Relaxed point defects in In7As6Te2Na (P-4m2)

Each is one defect in a periodic cell, named by the atoms that it adds and removes. Nearby atoms may have rearranged, and its site needn't be the most stable one. Unless it was free, the lattice is the bulk crystal's, which may come from another functional.

One Te vacancy (As30In35Na5Te9, charge -2), relaxed in r2SCAN:
79
Lattice="8.7156 -4.3578 0 4.3578 8.7156 0 0 0 25.8782" pbc="T T T"
As 4.361 -2.178 1.52
As 8.716 -2.18 1.52
As 4.357 2.173 1.521
As 8.718 2.186 1.524
As 4.359 6.528 1.525
In 6.54 -2.175 3.04
In 2.178 2.172 3.039
In 6.538 2.181 3.039
In 10.896 2.177 3.043
In 6.54 6.53 3.04
As 2.176 -0.007 4.582
As 6.546 0.005 4.582
As 2.185 4.351 4.583
As 6.539 4.355 4.589
As 10.894 4.36 4.581
In 4.362 -0.002 6.1
In 8.726 -0.002 6.114
In 4.36 4.352 6.117
In 8.718 4.356 6.117
In 13.07 4.354 6.112
As 4.359 -2.173 7.639
As 8.717 -2.183 7.638
As 4.363 2.166 7.64
As 8.734 2.177 7.649
As 4.343 6.532 7.647
In 6.535 -2.193 9.18
In 2.184 2.177 9.176
In 6.548 2.154 9.171
In 10.898 2.173 9.219
In 6.532 6.548 9.166
Te 2.129 0.011 10.927
Te 6.585 -0.024 10.932
Te 6.542 4.353 10.872
Te 10.859 -0.023 10.955
Te 10.934 4.366 10.961
Na 4.357 0.002 13.066
Na 8.665 4.133 13.096
Na 4.415 4.595 13.087
Na 8.737 -3.95 13.322
Na 8.702 -0.39 13.313
Te 4.476 2.289 14.974
Te 8.606 6.439 14.985
Te 8.78 1.922 15.129
Te 4.294 6.799 15.127
In 6.962 -2.088 16.173
In 1.758 2.079 16.157
In 6.524 2.138 16.817
In 6.549 6.585 16.819
In 10.894 2.18 16.97
As 6.532 -0.123 18.186
As 2.177 0.126 18.188
As 2.167 4.184 18.154
As 10.897 4.53 18.162
As 6.534 4.36 18.289
In 4.356 -0.003 19.686
In 8.719 -0.003 19.68
In 4.293 4.314 19.721
In 8.771 4.396 19.728
In 13.063 4.357 19.684
As 4.352 -2.157 21.294
As 8.713 -2.18 21.274
As 4.36 2.155 21.293
As 8.719 2.178 21.254
As 4.347 6.533 21.253
In 6.544 -2.172 22.778
In 2.168 2.171 22.776
In 6.546 2.18 22.771
In 10.892 2.177 22.764
In 6.521 6.531 22.77
As 2.169 -0.009 24.338
As 6.543 0.005 24.341
As 2.178 4.358 24.335
As 6.536 4.357 24.336
As 10.896 4.354 24.333
In 4.355 -0.002 25.84
In 4.355 4.352 25.845
In 8.719 4.361 25.843
In 8.72 0.005 25.851
In 13.068 4.35 25.851

One Te vacancy (As30In35Na5Te9, charge -1, atomic moments summing to 0.6 μB), relaxed in r2SCAN:
79
Lattice="8.7156 -4.3578 0 4.3578 8.7156 0 0 0 25.8782" pbc="T T T"
As 4.358 -2.176 1.514
As 8.714 -2.182 1.516
As 4.355 2.171 1.513
As 8.716 2.178 1.517
As 4.357 6.536 1.516
In 6.536 -2.179 3.03
In 2.177 2.174 3.029
In 6.535 2.177 3.028
In 10.895 2.178 3.033
In 6.536 6.532 3.029
As 2.177 -0.005 4.56
As 6.539 0 4.561
As 2.184 4.353 4.562
As 6.536 4.354 4.561
As 10.89 4.357 4.562
In 4.358 -0.004 6.076
In 8.721 -0.004 6.081
In 4.36 4.353 6.085
In 8.712 4.356 6.084
In 4.356 8.711 6.08
As 8.717 -2.183 7.603
As 4.369 2.17 7.604
As 8.721 2.175 7.609
As 4.352 6.534 7.61
As 8.705 6.537 7.605
In 6.53 -2.182 9.118
In 2.186 2.172 9.118
In 6.546 2.172 9.136
In 10.895 2.175 9.141
In 6.529 6.529 9.136
Te 2.177 0.004 10.877
Te 6.533 -0.016 10.879
Te 2.19 4.342 10.877
Te 6.542 4.35 10.874
Te 10.894 4.365 10.881
Na 8.715 -4.201 13.034
Na 8.724 -0.153 13.025
Na 4.356 0.001 13.054
Na 8.712 4.258 13.058
Na 4.372 4.46 13.055
Te 4.626 -2.222 15.081
Te 8.68 1.982 15.082
Te 4.092 2.224 15.076
Te 4.397 6.732 15.084
In 7.128 -2.15 16.612
In 1.582 2.156 16.601
In 6.374 2.133 16.754
In 6.7 6.591 16.759
In 10.896 2.178 16.855
As 2.15 4.294 18.246
As 6.538 4.361 18.222
As 10.922 4.42 18.247
As 6.54 -0.042 18.261
As 2.178 0.051 18.26
In 4.347 4.343 19.737
In 8.73 4.372 19.739
In 4.359 0.001 19.755
In 8.71 0.074 19.779
In 4.366 8.641 19.777
As 8.714 -2.18 21.26
As 4.367 2.18 21.297
As 8.715 2.22 21.329
As 4.361 6.495 21.327
As 8.708 6.536 21.296
In 6.55 -2.184 22.783
In 2.165 2.185 22.779
In 6.529 2.188 22.821
In 10.896 2.178 22.827
In 6.546 6.524 22.82
As 2.177 0.005 24.333
As 6.538 -0.006 24.337
As 10.886 -0.009 24.349
As 10.901 4.365 24.348
As 6.536 4.355 24.367
In 4.356 -0.003 25.844
In 0.006 -0.001 25.855
In 8.71 -0.002 25.858
In 4.348 4.354 25.863
In 8.724 4.357 25.863

One As vacancy (As29In35Na5Te10, charge +3), relaxed in r2SCAN:
79
Lattice="8.7156 -4.3578 0 4.3578 8.7156 0 0 0 25.8782" pbc="T T T"
In 4.357 0.001 0.013
As 4.375 2.185 1.492
As 8.712 2.194 1.538
As 4.371 6.519 1.541
As 8.708 6.528 1.491
In 6.532 2.199 3.043
In 10.9 2.173 3.01
In 6.555 6.508 3.043
In 6.118 -2.184 3.391
In 2.606 2.171 3.39
As 2.169 -0.062 4.601
As 6.553 0.052 4.599
As 10.883 0.051 4.597
As 10.91 4.293 4.598
As 6.539 4.353 4.563
In 8.693 4.321 6.128
In 4.383 4.383 6.128
In 8.715 -4.344 6.16
In 4.361 -0.007 6.17
In 8.721 -0.026 6.16
As 8.718 -2.185 7.631
As 4.358 2.194 7.599
As 8.719 2.161 7.614
As 4.361 6.543 7.615
As 8.724 6.508 7.6
In 6.529 -2.189 9.148
In 2.193 2.175 9.144
In 6.535 2.174 9.132
In 10.898 2.172 9.14
In 6.548 6.53 9.131
Te 2.18 -0.009 10.836
Te 6.53 -0.003 10.835
Te 10.885 4.347 10.845
Te 2.178 4.352 10.842
Te 6.533 4.353 10.832
Na 8.714 -4.355 12.974
Na 4.357 0 12.973
Na 8.71 -0.001 12.97
Na 4.355 4.359 12.975
Na 8.703 4.352 12.982
Te 4.359 -2.18 15.065
Te 8.714 -2.178 15.069
Te 4.353 2.18 15.066
Te 8.711 2.172 15.068
Te 4.359 6.539 15.066
In 6.534 -2.178 16.779
In 2.178 2.186 16.781
In 6.531 2.183 16.777
In 10.893 2.18 16.774
In 6.539 6.538 16.776
As 2.184 0.001 18.289
As 6.528 0.002 18.29
As 10.896 0.007 18.295
As 6.535 4.361 18.294
As 10.889 4.356 18.293
In 4.36 8.705 19.75
In 4.355 -0.001 19.769
In 8.709 0.011 19.751
In 4.36 4.36 19.767
In 8.712 4.358 19.767
As 4.366 -2.18 21.295
As 8.714 -2.179 21.267
As 4.348 2.182 21.294
As 8.693 2.177 21.298
As 4.382 6.54 21.299
In 6.559 -2.185 22.74
In 2.157 2.186 22.738
In 10.895 2.177 22.725
In 6.511 2.204 22.773
In 6.561 6.512 22.777
As 2.24 0.02 24.306
As 6.474 -0.017 24.305
As 2.232 4.35 24.304
As 6.534 4.357 24.345
As 10.841 4.364 24.303
In 8.708 0.424 25.512
In 4.363 8.289 25.514
In 8.695 4.347 25.858
In 4.376 4.367 25.86

One As vacancy (As29In35Na5Te10, charge -3), relaxed in r2SCAN:
79
Lattice="8.7156 -4.3578 0 4.3578 8.7156 0 0 0 25.8782" pbc="T T T"
In 4.359 -0.002 0.015
In 8.758 4.338 0.092
In 4.32 4.371 0.094
In 8.973 -3.794 0.236
In 8.459 -0.567 0.236
As 8.688 2.003 1.434
As 4.39 6.708 1.434
As 4.536 -2.162 1.586
As 4.182 2.157 1.587
In 7.102 -1.93 2.8
In 1.615 1.924 2.803
In 6.503 2.167 2.965
In 10.897 2.177 2.961
In 6.574 6.543 2.967
As 2.141 4.241 4.354
As 10.937 4.47 4.353
As 6.539 4.354 4.479
As 2.194 -0.045 4.56
As 6.527 0.04 4.558
In 4.304 4.32 5.904
In 8.773 4.39 5.904
In 4.361 -0.002 6.034
In 8.755 0.05 5.957
In 13.038 4.303 5.957
As 8.716 -2.183 7.481
As 4.351 2.198 7.534
As 8.745 2.223 7.507
As 4.329 6.487 7.506
As 8.726 6.512 7.534
In 6.561 -2.189 9.015
In 2.155 2.18 9.01
In 6.553 2.195 8.999
In 10.896 2.174 9.04
In 6.523 6.514 8.996
Te 2.18 -0.014 10.776
Te 6.542 0.008 10.78
Te 10.873 -0.01 10.815
Te 6.536 4.356 10.805
Te 10.919 4.357 10.819
Na 0.029 -0.012 12.923
Na 4.358 -0.001 12.893
Na 8.698 0.009 12.921
Na 4.35 4.341 12.906
Na 8.72 4.368 12.907
Te 4.368 -2.168 15.066
Te 8.712 -2.179 15.063
Te 4.342 2.166 15.066
Te 8.706 2.194 15.056
Te 4.367 6.518 15.058
In 6.542 -2.175 16.845
In 2.167 2.173 16.845
In 6.528 2.174 16.828
In 10.893 2.177 16.819
In 6.543 6.54 16.833
As 10.876 0.005 18.335
As 10.912 4.35 18.334
As 6.535 4.355 18.329
As 2.167 -0.006 18.354
As 6.545 0.006 18.353
In 4.358 0 19.888
In 8.717 0.001 19.924
In 8.726 4.333 19.861
In 4.347 4.379 19.862
In 13.07 4.357 19.927
As 4.364 2.205 21.344
As 8.705 6.509 21.343
As 8.715 -2.179 21.416
As 8.75 2.194 21.407
As 4.319 6.52 21.407
In 6.486 -2.219 22.939
In 2.226 2.216 22.941
In 6.539 2.201 22.907
In 6.529 6.511 22.907
In 10.892 2.175 23.071
As 2.212 -0.013 24.337
As 6.504 0.009 24.337
As 6.538 4.356 24.44
As 10.772 -0.046 24.542
As 11.018 4.399 24.538

One As vacancy (As29In35Na5Te10, charge +1), relaxed in r2SCAN:
79
Lattice="8.7156 -4.3578 0 4.3578 8.7156 0 0 0 25.8782" pbc="T T T"
In 4.357 -0.011 0.019
In 8.715 -0.008 -0.002
In 4.361 4.334 0.011
In 8.717 4.357 0.005
In 4.356 8.692 0.001
As 8.714 -2.191 1.522
As 8.705 2.172 1.529
As 4.36 6.516 1.539
As 4.356 2.166 1.559
As 8.724 6.526 1.551
In 6.559 -2.192 3.037
In 2.155 2.18 3.033
In 10.884 2.162 3.016
In 6.538 6.506 3.039
In 6.544 2.188 3.05
As 2.227 0.002 4.562
As 6.499 -0.017 4.579
As 10.863 4.344 4.571
As 2.201 4.35 4.587
As 6.541 4.353 4.59
In 8.7 0.342 5.932
In 4.375 8.33 5.872
In 4.381 4.321 6.12
In 8.699 4.394 6.125
In 4.358 0.005 6.167
As 4.614 -2.18 7.632
As 4.111 2.195 7.637
As 8.626 2.239 7.707
As 4.45 6.49 7.693
In 7.134 -2.146 8.816
In 1.596 2.246 8.823
In 6.748 6.581 9.148
In 6.329 2.192 9.17
In 10.899 2.209 9.151
Te 6.481 -0.114 10.693
Te 10.842 -0.062 10.715
Te 2.218 0.175 10.668
Te 10.975 4.493 10.691
Te 6.551 4.392 10.873
Na 4.335 -0.007 12.941
Na 8.645 0.037 12.892
Na 8.84 4.359 12.94
Na 4.436 8.675 12.885
Na 4.285 4.357 12.951
Te 8.711 -2.181 15.015
Te 4.356 2.174 15.048
Te 8.72 2.175 15.049
Te 4.356 6.544 15.053
Te 8.71 6.532 15.052
In 6.546 -2.182 16.779
In 2.161 2.177 16.777
In 6.538 2.178 16.788
In 10.894 2.175 16.795
In 6.531 6.532 16.798
As 2.173 0.001 18.306
As 6.54 -0.005 18.304
As 2.176 4.351 18.306
As 6.534 4.353 18.314
As 10.895 4.358 18.307
In 4.357 -0.003 19.812
In 8.715 -0.003 19.82
In 4.354 4.348 19.821
In 8.718 4.355 19.819
In 4.356 8.711 19.822
As 8.714 -2.184 21.346
As 4.358 2.17 21.346
As 8.715 2.174 21.345
As 4.358 6.53 21.344
As 8.715 6.534 21.34
In 6.535 -2.185 22.851
In 2.178 2.167 22.854
In 6.537 2.17 22.855
In 10.894 2.167 22.853
In 6.537 6.527 22.852
As 2.181 -0.013 24.386
As 6.531 -0.008 24.385
As 2.183 4.345 24.384
As 6.537 4.349 24.383
As 10.893 4.349 24.379

One As vacancy (As29In35Na5Te10, charge -1), relaxed in r2SCAN:
79
Lattice="8.7156 -4.3578 0 4.3578 8.7156 0 0 0 25.8782" pbc="T T T"
In 4.357 0.001 0.078
In 8.729 0.021 0.083
In 13.061 4.338 0.082
In 4.343 4.363 0.063
In 8.732 4.354 0.06
As 8.713 -2.179 1.555
As 4.339 2.192 1.579
As 8.787 2.204 1.615
As 4.286 6.514 1.617
As 8.731 6.523 1.578
In 6.555 -2.245 3.124
In 2.154 2.243 3.124
In 6.56 2.186 3.056
In 6.513 6.526 3.059
In 10.893 2.175 3.319
As 2.158 0.011 4.523
As 6.565 -0.014 4.523
As 6.536 4.355 4.559
As 10.715 -0.067 4.817
As 11.072 4.418 4.813
In 4.363 0 5.965
In 4.351 4.312 6.087
In 8.719 4.392 6.086
In 8.394 -0.189 6.466
In 0.32 0.172 6.455
As 4.346 -2.133 7.542
As 4.371 2.126 7.547
As 8.661 2.212 7.594
As 4.411 6.495 7.594
In 1.888 1.79 8.54
In 6.818 -1.806 8.553
In 10.893 2.172 9.033
In 6.507 2.213 9.15
In 6.57 6.497 9.144
Te 2.076 4.089 10.413
Te 11.012 4.611 10.419
Te 2.211 0.042 10.762
Te 6.519 -0.047 10.771
Te 6.546 4.357 10.941
Na 8.793 -0.019 12.768
Na 4.133 4.293 12.763
Na 8.955 4.419 12.769
Na 13.024 4.376 12.765
Na 4.362 -0.002 12.88
Te 8.714 -2.18 15.011
Te 4.348 2.192 15.023
Te 8.731 2.19 14.973
Te 4.34 6.525 14.974
Te 8.722 6.524 15.025
In 6.551 2.189 16.738
In 10.893 2.179 16.748
In 6.519 6.531 16.741
In 6.542 -2.171 16.772
In 2.171 2.174 16.77
As 2.17 -0.011 18.287
As 6.544 0.016 18.286
As 10.89 0.004 18.289
As 6.537 4.359 18.284
As 10.9 4.356 18.289
In 4.357 0.001 19.81
In 8.716 0.009 19.824
In 4.356 4.351 19.815
In 8.719 4.365 19.815
In 4.356 8.711 19.827
As 4.366 -2.172 21.344
As 8.714 -2.176 21.346
As 4.351 2.174 21.347
As 8.708 2.189 21.346
As 4.366 6.528 21.345
In 6.544 -2.163 22.893
In 2.172 2.168 22.892
In 6.529 2.186 22.885
In 10.896 2.179 22.873
In 6.546 6.532 22.885
As 2.173 -0.017 24.418
As 6.543 0.02 24.42
As 10.889 0.001 24.392
As 6.536 4.359 24.416
As 10.903 4.359 24.391

One As vacancy (As29In35Na5Te10, charge -2, atomic moments summing to 0.6 μB), relaxed in r2SCAN:
79
Lattice="8.7156 -4.3578 0 4.3578 8.7156 0 0 0 25.8782" pbc="T T T"
In 4.33 4.345 0.056
In 8.746 4.365 0.054
In 8.422 -0.384 0.358
In 0.299 0.38 0.361
As 4.418 -2.15 1.535
As 4.301 2.145 1.536
As 8.699 2.104 1.475
As 4.38 6.609 1.478
In 6.892 -1.886 2.671
In 1.825 1.881 2.671
In 6.537 2.194 3.006
In 10.897 2.177 2.989
In 6.543 6.518 3.008
As 2.119 4.199 4.3
As 10.957 4.51 4.299
As 2.181 -0.032 4.529
As 6.538 0.029 4.528
As 6.539 4.354 4.519
In 8.761 0.012 5.945
In 4.271 4.299 5.892
In 13.03 4.34 5.944
In 8.805 4.406 5.895
In 4.361 -0.004 6.001
As 8.715 -2.182 7.492
As 4.347 2.186 7.511
As 8.763 2.214 7.457
As 4.306 6.495 7.454
As 8.73 6.523 7.511
In 6.553 -2.174 9.021
In 2.163 2.166 9.015
In 6.565 2.203 8.96
In 10.894 2.175 9.026
In 6.507 6.508 8.951
Te 2.178 -0.041 10.749
Te 6.547 0.033 10.756
Te 10.883 -0.011 10.792
Te 6.537 4.359 10.758
Te 10.914 4.358 10.798
Na 0.034 -0.014 12.924
Na 4.358 -0.003 12.891
Na 8.701 0.01 12.924
Na 4.359 4.347 12.91
Na 8.714 4.368 12.909
Te 4.365 -2.17 15.083
Te 8.711 -2.181 15.078
Te 4.341 2.165 15.08
Te 8.703 2.194 15.073
Te 4.367 6.519 15.075
In 6.524 2.18 16.84
In 10.892 2.178 16.828
In 6.541 6.534 16.845
In 6.541 -2.169 16.856
In 2.165 2.167 16.855
As 10.882 0.002 18.348
As 10.902 4.353 18.348
As 2.167 -0.015 18.375
As 6.543 0.014 18.374
As 6.534 4.356 18.359
In 4.357 -0.003 19.905
In 8.724 0.014 19.924
In 8.725 4.343 19.885
In 13.06 4.343 19.925
In 4.343 4.37 19.885
As 8.714 -2.18 21.402
As 4.352 2.198 21.384
As 8.771 2.198 21.438
As 4.302 6.515 21.438
As 8.72 6.515 21.385
In 2.187 2.225 22.947
In 6.552 2.193 22.902
In 6.519 6.521 22.903
In 6.528 -2.228 22.95
In 10.896 2.177 23.127
As 2.18 0.001 24.354
As 6.538 -0.002 24.354
As 6.537 4.356 24.418
As 10.734 -0.067 24.599
As 11.06 4.42 24.6
In 4.359 -0.002 25.838

One Na vacancy (As30In35Na4Te10, charge -1), relaxed in r2SCAN:
79
Lattice="8.7156 -4.3578 0 4.3578 8.7156 0 0 0 25.8782" pbc="T T T"
In 8.719 -0.002 0.002
In 4.354 4.358 0.001
In 4.357 8.714 -0.002
As 8.714 -2.182 1.52
As 4.356 2.175 1.515
As 8.716 2.181 1.515
As 4.358 6.537 1.52
As 8.715 6.535 1.52
In 6.535 -2.18 3.046
In 2.178 2.174 3.042
In 6.536 2.178 3.037
In 10.893 2.183 3.043
In 6.536 6.536 3.046
As 2.18 -0.001 4.561
As 6.542 0.003 4.554
As 2.178 4.357 4.55
As 6.528 4.353 4.554
As 10.891 4.357 4.562
In 8.714 -4.358 6.093
In 4.367 0 6.083
In 8.722 -0.001 6.085
In 4.348 4.358 6.085
In 8.703 4.357 6.083
As 4.358 -2.18 7.589
As 8.715 -2.172 7.592
As 4.355 2.176 7.595
As 8.718 2.181 7.595
As 4.358 6.529 7.591
In 6.529 -2.223 9.126
In 2.182 2.136 9.134
In 6.537 2.179 9.116
In 10.892 2.221 9.134
In 6.545 6.58 9.126
Te 6.454 -0.008 10.838
Te 2.178 4.357 10.826
Te 6.616 4.365 10.839
Te 2 -0.002 10.874
Te 11.065 4.36 10.876
Na 8.68 -0.169 12.935
Na 4.2 0.028 12.938
Na 8.867 4.312 12.943
Na 4.389 4.518 12.939
Te 8.714 -2.366 15.002
Te 8.725 2.081 15.037
Te 4.353 2.259 15.033
Te 4.363 6.717 15.003
Te 8.717 6.53 15.051
In 6.577 -2.181 16.748
In 2.137 2.187 16.743
In 10.941 2.168 16.745
In 6.5 6.537 16.75
In 6.538 2.177 16.759
As 2.189 0.004 18.285
As 6.538 -0.004 18.281
As 2.181 4.355 18.282
As 6.536 4.358 18.282
As 10.886 4.351 18.285
In 4.358 -0.009 19.792
In 8.717 0.01 19.788
In 4.36 4.342 19.792
In 8.717 4.36 19.791
In 4.358 8.714 19.781
As 8.715 -2.178 21.312
As 4.364 2.17 21.323
As 8.711 2.181 21.321
As 4.359 6.532 21.312
As 8.716 6.534 21.323
In 6.541 -2.18 22.833
In 2.178 2.177 22.829
In 6.538 2.176 22.842
In 10.896 2.176 22.829
In 6.533 6.532 22.832
As 2.176 -0.002 24.355
As 6.539 -0.004 24.362
As 2.178 4.355 24.355
As 6.534 4.357 24.362
As 10.896 4.355 24.355
In 4.355 -0.004 25.875
In 8.717 4.36 25.875

One In vacancy (As30In34Na5Te10, charge -3), loosely relaxed in r2SCAN:
79
Lattice="8.7156 -4.3578 0 4.3578 8.7156 0 0 0 25.8782" pbc="T T T"
In 8.727 -0.094 0.088
In 4.345 4.454 0.089
As 8.71 -2.465 1.252
As 4.362 6.824 1.253
As 4.356 -2.178 1.485
As 4.341 2.179 1.485
As 8.73 2.18 1.485
In 6.637 -2.18 2.852
In 2.057 2.178 2.865
In 6.536 2.178 2.95
In 11.014 2.181 2.866
In 6.433 6.537 2.854
As 10.893 0 4.442
As 2.177 -0.003 4.453
As 6.54 -0.021 4.464
As 6.532 4.377 4.465
As 10.896 4.361 4.453
In -0.001 0 5.941
In 4.349 -0.01 5.941
In 8.723 0.015 5.946
In 4.348 4.341 5.945
In 8.723 4.366 5.942
As 8.72 -2.174 7.5
As 4.36 2.168 7.507
As 8.712 2.188 7.507
As 4.352 6.53 7.5
As 8.715 6.536 7.511
In 6.542 -2.177 9.009
In 2.178 2.176 9.01
In 6.536 2.178 9.016
In 10.894 2.181 9.009
In 6.53 6.534 9.009
Te 2.179 -0.001 10.792
Te 6.539 -0.001 10.796
Te 2.179 4.357 10.789
Te 6.534 4.358 10.796
Te 10.894 4.359 10.792
Na 0 0.001 12.94
Na 4.358 -0.002 12.941
Na 8.718 0.003 12.941
Na 4.355 4.355 12.941
Na 8.716 4.361 12.94
Te 4.357 -2.179 15.091
Te 8.716 -2.177 15.085
Te 4.355 2.175 15.086
Te 8.714 2.183 15.086
Te 4.356 6.536 15.085
In 6.54 -2.177 16.868
In 2.178 2.176 16.871
In 6.535 2.18 16.864
In 10.892 2.184 16.87
In 6.532 6.537 16.868
As 2.181 -0.004 18.374
As 6.547 0.004 18.371
As 10.893 0.002 18.369
As 6.523 4.357 18.371
As 10.89 4.364 18.374
In 8.714 -4.356 19.935
In 4.371 -0.007 19.925
In 8.724 -0.009 19.94
In 4.346 4.371 19.94
In 8.7 4.369 19.924
As 4.356 -2.177 21.422
As 8.719 -2.183 21.426
As 4.337 2.174 21.409
As 8.732 2.188 21.409
As 4.35 6.544 21.426
In 6.535 2.181 22.928
In 6.533 -2.293 23.006
In 2.183 2.072 23.026
In 10.885 2.29 23.027
In 6.536 6.653 23.005
As 6.544 -0.013 24.396
As 10.893 0.002 24.389
As 6.526 4.374 24.397
As 1.898 0 24.622
As 11.173 4.361 24.623
In 4.266 -0.003 25.789
In 8.804 4.363 25.789

One In vacancy (As30In34Na5Te10, charge -2, atomic moments summing to 0.6 μB), relaxed in r2SCAN:
79
Lattice="8.7156 -4.3578 0 4.3578 8.7156 0 0 0 25.8782" pbc="T T T"
In 8.715 -0.087 0.113
In 4.351 4.445 0.107
As 8.712 -2.457 1.248
As 4.372 6.81 1.25
As 4.338 2.174 1.494
As 8.738 2.191 1.486
As 8.719 6.533 1.514
In 6.663 -2.168 2.877
In 2.046 2.183 2.885
In 11.022 2.182 2.884
In 6.416 6.525 2.881
In 6.539 2.179 2.975
As 2.17 -0.002 4.446
As 2.182 4.361 4.448
As 10.907 4.364 4.446
As 6.54 -0.016 4.479
As 6.536 4.373 4.48
In 0.001 0 5.956
In 4.341 -0.008 5.953
In 8.728 0.016 5.962
In 4.347 4.343 5.964
In 8.733 4.366 5.953
As 4.359 -2.179 7.511
As 8.72 -2.174 7.504
As 4.358 2.168 7.51
As 8.716 2.189 7.51
As 4.354 6.533 7.505
In 6.543 -2.176 9.016
In 2.178 2.178 9.018
In 6.536 2.178 9.019
In 10.895 2.178 9.018
In 6.531 6.533 9.015
Te 2.179 -0.002 10.786
Te 6.542 0 10.79
Te 2.179 4.357 10.79
Te 6.531 4.357 10.789
Te 10.894 4.358 10.786
Na 0 0.001 12.938
Na 4.358 -0.002 12.936
Na 8.718 0.002 12.941
Na 4.355 4.357 12.941
Na 8.715 4.361 12.936
Te 4.355 -2.178 15.09
Te 8.711 -2.178 15.092
Te 4.357 2.174 15.089
Te 8.714 2.185 15.09
Te 4.357 6.537 15.092
In 6.533 -2.175 16.861
In 2.177 2.175 16.857
In 6.535 2.18 16.858
In 10.891 2.187 16.859
In 6.535 6.534 16.861
As 2.176 -0.001 18.368
As 6.542 0.005 18.37
As 10.892 0.001 18.359
As 6.523 4.354 18.371
As 10.889 4.363 18.371
In 8.713 -4.357 19.917
In 4.363 -0.002 19.908
In 8.726 -0.003 19.917
In 4.34 4.362 19.92
In 8.701 4.363 19.912
As 4.353 -2.175 21.409
As 8.707 -2.177 21.411
As 4.336 2.171 21.412
As 8.727 2.185 21.407
As 4.349 6.537 21.411
In 6.534 2.178 22.925
In 6.528 -2.272 22.98
In 2.155 2.108 22.999
In 10.899 2.27 23.001
In 6.53 6.614 22.972
As 6.537 -0.013 24.397
As 10.889 0.007 24.403
As 6.532 4.366 24.401
As 1.963 -0.014 24.555
As 11.132 4.37 24.565
In 4.287 -0.016 25.849
In 8.793 4.376 25.831

One interstitial Te atom (As30In35Na5Te11, charge -2), relaxed in r2SCAN:
81
Lattice="8.7156 -4.3578 0 4.3578 8.7156 0 0 0 25.8782" pbc="T T T"
In 4.355 -0.011 0.005
In 8.719 0.011 0.007
In 8.715 4.358 -0.002
As 8.709 -2.179 1.487
As 4.364 2.177 1.487
As 8.721 2.185 1.502
As 4.359 6.537 1.483
As 8.71 6.532 1.502
In 6.534 -2.174 2.998
In 2.178 2.177 2.977
In 6.539 2.174 2.998
In 10.908 2.164 2.997
In 6.525 6.552 2.999
As 2.21 0.019 4.484
As 6.538 0.001 4.495
As 10.863 -0.02 4.482
As 6.516 4.362 4.461
As 10.915 4.352 4.459
In 8.715 4.356 5.93
In 8.736 -4.311 5.97
In 4.375 -0.002 6.031
In 8.701 0.003 6.031
In 4.334 4.31 5.967
As 4.357 6.536 7.343
As 8.769 6.492 7.449
As 8.723 -2.174 7.524
As 4.354 2.175 7.523
As 8.669 2.223 7.453
In 10.915 2.234 8.861
In 6.522 6.485 8.852
In 6.537 2.183 9.049
In 6.539 -2.18 9.05
In 2.18 2.181 9.091
Te 2.193 -0.159 10.605
Te 10.88 0.162 10.612
Te 10.921 4.342 10.742
Te 6.526 4.377 10.736
Te 6.532 0.002 10.786
Na 0.064 0.057 12.932
Te 2.181 2.17 12.932
Na 4.307 4.28 12.914
Na 8.719 4.354 12.936
Na 8.774 -0.067 12.953
Na 4.288 0.04 12.96
Te 4.375 -2.176 15.139
Te 8.703 2.162 15.13
Te 4.361 6.522 15.085
Te 8.561 -2.186 15.268
Te 4.511 2.173 15.263
In 2.179 2.179 16.794
In 10.892 2.172 16.825
In 6.541 6.54 16.83
In 6.486 -2.18 17.018
In 6.591 2.178 17.01
As 2.181 0.005 18.355
As 10.851 4.298 18.432
As 2.179 4.351 18.355
As 6.582 4.412 18.432
As 6.536 0.001 18.512
In 4.357 4.373 19.846
In 4.361 8.699 19.846
In 4.324 0.028 19.903
In 8.749 -0.029 19.901
In 8.716 4.358 19.952
As 4.365 -2.152 21.412
As 8.735 -2.213 21.394
As 4.338 2.213 21.395
As 8.708 2.151 21.411
As 4.359 6.537 21.383
In 6.552 -2.165 22.878
In 2.178 2.18 22.897
In 6.523 2.165 22.877
In 10.898 2.179 22.876
In 6.534 6.534 22.877
As 2.178 -0.006 24.388
As 6.537 0.001 24.394
As 10.895 0.006 24.391
As 6.54 4.351 24.375
As 10.89 4.363 24.372
In 4.368 4.354 25.872
In 13.063 4.36 25.869
